Relaxed structures from a DFT study of HNMe2 adsorbed on bare anatase TiO2(101)

They can include metastable forms and reference structures, such as a clean host or a free molecule. Learned potentials proposed many of the starting structures, and made any amorphous part.

A slab (C2H7NO96Ti48), relaxed in r2SCAN+rVV10 with the first 36 atoms held:
154
Lattice="11.3252 0 0 0 10.2475 0 0 0 34" pbc="T T F"
O 3.773 1.525 5
O 7.548 1.525 5
O 11.323 1.525 5
O 1.885 6.649 5
O 5.661 6.649 5
O 9.436 6.649 5
O 1.886 3.627 5.66
O 5.661 3.627 5.66
O 9.436 3.627 5.66
O 3.773 8.751 5.66
O 7.548 8.751 5.66
O 11.323 8.751 5.66
Ti 3.774 3.12 5.878
Ti 7.549 3.12 5.878
Ti 11.324 3.12 5.878
Ti 1.886 8.243 5.878
Ti 5.661 8.243 5.878
Ti 9.436 8.243 5.878
Ti 3.773 0.345 6.408
Ti 7.548 0.345 6.408
Ti 11.323 0.345 6.408
O 3.773 5.083 6.402
O 7.548 5.083 6.402
O 11.323 5.083 6.402
Ti 1.885 5.469 6.408
Ti 5.66 5.469 6.408
Ti 9.435 5.469 6.408
O 1.886 10.207 6.402
O 5.661 10.207 6.402
O 9.436 10.207 6.402
O 3.773 2.171 7.378
O 7.549 2.171 7.378
O 11.324 2.171 7.378
O 1.886 7.295 7.378
O 5.661 7.295 7.378
O 9.436 7.295 7.378
O 3.774 10.167 8.45
O 7.548 10.165 8.448
O 11.323 10.167 8.45
O 1.886 5.035 8.46
O 5.659 5.039 8.451
O 9.437 5.039 8.451
Ti 0 1.672 9.32
Ti 3.772 1.672 9.32
Ti 7.549 1.672 9.32
Ti 1.886 6.777 9.32
Ti 5.661 6.793 9.322
Ti 9.436 6.793 9.322
O 1.886 2.07 9.374
O 5.66 2.071 9.371
O 9.437 2.071 9.371
O -0.001 7.19 9.371
O 3.772 7.19 9.371
O 7.549 7.192 9.368
O 7.549 3.565 9.948
O 1.886 8.688 9.934
O 5.66 8.688 9.937
O 9.437 8.688 9.937
O -0.001 3.564 9.951
O 3.773 3.564 9.951
Ti 1.886 3.946 10.022
Ti 5.66 3.952 9.991
Ti 9.437 3.952 9.991
Ti 0.003 9.07 9.984
Ti 3.769 9.07 9.984
Ti 7.549 9.073 9.984
O 0.004 0.61 10.845
O 3.768 0.61 10.845
O 7.549 0.608 10.841
O 5.663 5.733 10.844
O 9.434 5.733 10.844
O 1.886 5.729 10.851
O 0.002 8.652 11.948
O 3.771 8.652 11.948
O 1.886 3.518 11.993
O 5.655 3.529 11.962
O 9.442 3.529 11.962
O 7.549 8.651 11.953
Ti 0.002 0.195 12.8
Ti 3.77 0.195 12.8
Ti 7.549 0.19 12.805
Ti 1.886 5.282 12.822
Ti 5.661 5.311 12.816
Ti 9.436 5.311 12.817
O 1.886 0.574 12.882
O 5.66 0.578 12.857
O 9.438 0.578 12.857
O 0 5.692 12.858
O 3.773 5.692 12.858
O 7.549 5.693 12.862
O 7.549 2.071 13.419
O 1.886 7.192 13.428
O 5.662 7.191 13.427
O 9.436 7.191 13.427
O 3.774 2.062 13.461
O 11.324 2.062 13.461
Ti 5.662 2.47 13.482
Ti 9.436 2.47 13.482
Ti 0.006 7.584 13.463
Ti 3.767 7.584 13.463
Ti 7.549 7.593 13.474
Ti 1.886 2.455 13.576
O 3.781 9.338 14.335
O 7.549 9.345 14.343
O 11.316 9.338 14.335
O 1.886 4.237 14.378
O 5.658 4.228 14.358
O 9.44 4.228 14.358
O 5.696 1.984 15.424
O 9.402 1.984 15.424
O 3.776 7.092 15.416
O 7.549 7.092 15.428
O 11.322 7.092 15.416
O 1.886 1.994 15.501
Ti 0.001 8.941 16.339
Ti 3.771 8.941 16.339
Ti 1.886 3.771 16.421
Ti 5.654 3.808 16.4
Ti 9.444 3.808 16.4
O 0 4.196 16.414
O 3.772 4.196 16.413
O 7.549 4.194 16.411
Ti 7.549 8.913 16.386
O 1.886 9.332 16.357
O 5.668 9.309 16.372
O 9.43 9.309 16.372
Ti 5.676 1.023 16.909
Ti 9.421 1.023 16.909
Ti 7.549 6.145 16.928
Ti 0.011 6.164 16.926
Ti 3.762 6.164 16.926
O 3.797 0.527 17.098
O 11.3 0.526 17.099
Ti 1.886 0.992 17.09
O 7.549 0.508 17.168
O 1.886 5.661 17.164
O 5.657 5.652 17.16
O 9.441 5.652 17.16
O 5.649 2.615 17.804
O 9.449 2.615 17.804
O 7.549 7.747 17.805
O 0.029 7.78 17.788
O 3.744 7.78 17.787
O 1.887 2.655 17.871
H 1.869 9.332 19.047
N 1.883 0.093 19.195
H 3.957 10.183 19.503
H 11.133 10.244 19.512
H 0.56 1.548 19.936
H 3.252 1.51 19.927
C 3.101 0.431 19.955
C 0.679 0.464 19.961
H 0.763 0.134 21.001
H 3.012 0.105 20.995

A slab (C2H7NO96Ti48), relaxed in r2SCAN+rVV10 with the first 36 atoms held:
154
Lattice="11.3252 0 0 0 10.2475 0 0 0 34" pbc="T T F"
O 3.773 1.525 5
O 7.548 1.525 5
O 11.323 1.525 5
O 1.885 6.649 5
O 5.661 6.649 5
O 9.436 6.649 5
O 1.886 3.627 5.66
O 5.661 3.627 5.66
O 9.436 3.627 5.66
O 3.773 8.751 5.66
O 7.548 8.751 5.66
O 11.323 8.751 5.66
Ti 3.774 3.12 5.878
Ti 7.549 3.12 5.878
Ti 11.324 3.12 5.878
Ti 1.886 8.243 5.878
Ti 5.661 8.243 5.878
Ti 9.436 8.243 5.878
Ti 3.773 0.345 6.408
Ti 7.548 0.345 6.408
Ti 11.323 0.345 6.408
O 3.773 5.083 6.402
O 7.548 5.083 6.402
O 11.323 5.083 6.402
Ti 1.885 5.469 6.408
Ti 5.66 5.469 6.408
Ti 9.435 5.469 6.408
O 1.886 10.207 6.402
O 5.661 10.207 6.402
O 9.436 10.207 6.402
O 3.773 2.171 7.378
O 7.549 2.171 7.378
O 11.324 2.171 7.378
O 1.886 7.295 7.378
O 5.661 7.295 7.378
O 9.436 7.295 7.378
O 7.548 10.165 8.449
O 1.886 5.036 8.458
O 5.659 5.039 8.451
O 9.437 5.039 8.451
O 3.773 10.166 8.451
O 11.323 10.166 8.451
Ti -0.001 1.671 9.32
Ti 3.772 1.671 9.321
Ti 7.548 1.671 9.32
Ti 1.886 6.779 9.319
Ti 5.66 6.793 9.322
Ti 9.437 6.794 9.322
O 1.886 2.069 9.372
O 5.661 2.071 9.37
O 9.436 2.071 9.37
O 0 7.191 9.372
O 3.772 7.191 9.372
O 7.549 7.192 9.369
O 3.773 3.564 9.949
O 7.548 3.565 9.947
O 11.323 3.564 9.949
O 1.886 8.688 9.939
O 5.66 8.688 9.938
O 9.437 8.688 9.938
Ti 1.886 3.943 10.018
Ti 5.66 3.951 9.991
Ti 9.437 3.952 9.99
Ti 0.003 9.072 9.988
Ti 3.769 9.073 9.987
Ti 7.548 9.073 9.984
O 0.003 0.611 10.846
O 3.77 0.611 10.845
O 7.548 0.608 10.841
O 1.887 5.727 10.848
O 5.663 5.732 10.844
O 9.435 5.733 10.844
O 1.885 3.516 11.987
O 5.654 3.527 11.962
O 9.442 3.528 11.961
O 3.775 8.656 11.952
O 7.549 8.652 11.953
O 11.322 8.656 11.954
Ti 0.002 0.195 12.807
Ti 3.77 0.194 12.807
Ti 7.548 0.19 12.806
Ti 1.887 5.284 12.811
Ti 5.662 5.311 12.814
Ti 9.438 5.313 12.814
O 1.885 0.577 12.874
O 5.66 0.575 12.86
O 9.438 0.578 12.858
O 0 5.693 12.859
O 3.774 5.692 12.859
O 7.549 5.695 12.859
O 7.547 2.07 13.425
O 1.886 7.193 13.418
O 5.661 7.191 13.429
O 9.438 7.191 13.429
O 3.773 2.064 13.458
O 11.323 2.063 13.466
Ti 5.661 2.469 13.485
Ti 9.435 2.47 13.481
Ti 0.007 7.586 13.467
Ti 3.766 7.586 13.466
Ti 7.549 7.593 13.473
Ti 1.886 2.455 13.57
O 0.005 9.343 14.345
O 3.767 9.345 14.344
O 7.551 9.346 14.343
O 1.886 4.235 14.365
O 5.667 4.224 14.355
O 9.439 4.227 14.355
O 5.675 1.976 15.433
O 9.4 1.983 15.425
O 0.006 7.1 15.417
O 3.763 7.099 15.409
O 7.551 7.095 15.425
O 1.895 1.983 15.501
Ti 1.89 3.786 16.399
Ti 5.662 3.805 16.394
Ti 9.445 3.809 16.394
O 3.781 4.197 16.391
O 7.554 4.191 16.402
O 11.323 4.203 16.397
Ti -0.001 8.943 16.358
Ti 3.781 8.936 16.361
Ti 7.547 8.919 16.383
O 1.891 9.336 16.415
O 5.665 9.323 16.359
O 9.429 9.314 16.374
Ti 5.67 1.026 16.929
Ti 9.419 1.026 16.913
Ti 7.551 6.147 16.923
Ti 0.009 6.161 16.919
Ti 3.77 6.15 16.906
O 11.299 0.532 17.107
Ti 1.885 0.999 17.097
O 5.665 5.646 17.148
O 3.798 0.513 17.185
O 7.545 0.51 17.174
O 1.89 5.669 17.153
O 9.44 5.651 17.155
O 5.657 2.625 17.81
O 9.454 2.62 17.805
O 1.893 2.702 17.847
O 3.81 7.753 17.777
O 7.542 7.75 17.8
O 11.321 7.77 17.789
N 1.816 0.522 19.329
H 1.616 8.683 19.419
H 3.28 9.264 19.49
H 2.501 1.224 19.6
H 0.198 1.857 19.552
H 11.122 0.133 19.712
C 2.266 9.458 19.825
C 0.534 0.901 19.948
H 2.227 9.425 20.919
H 0.632 0.964 21.036
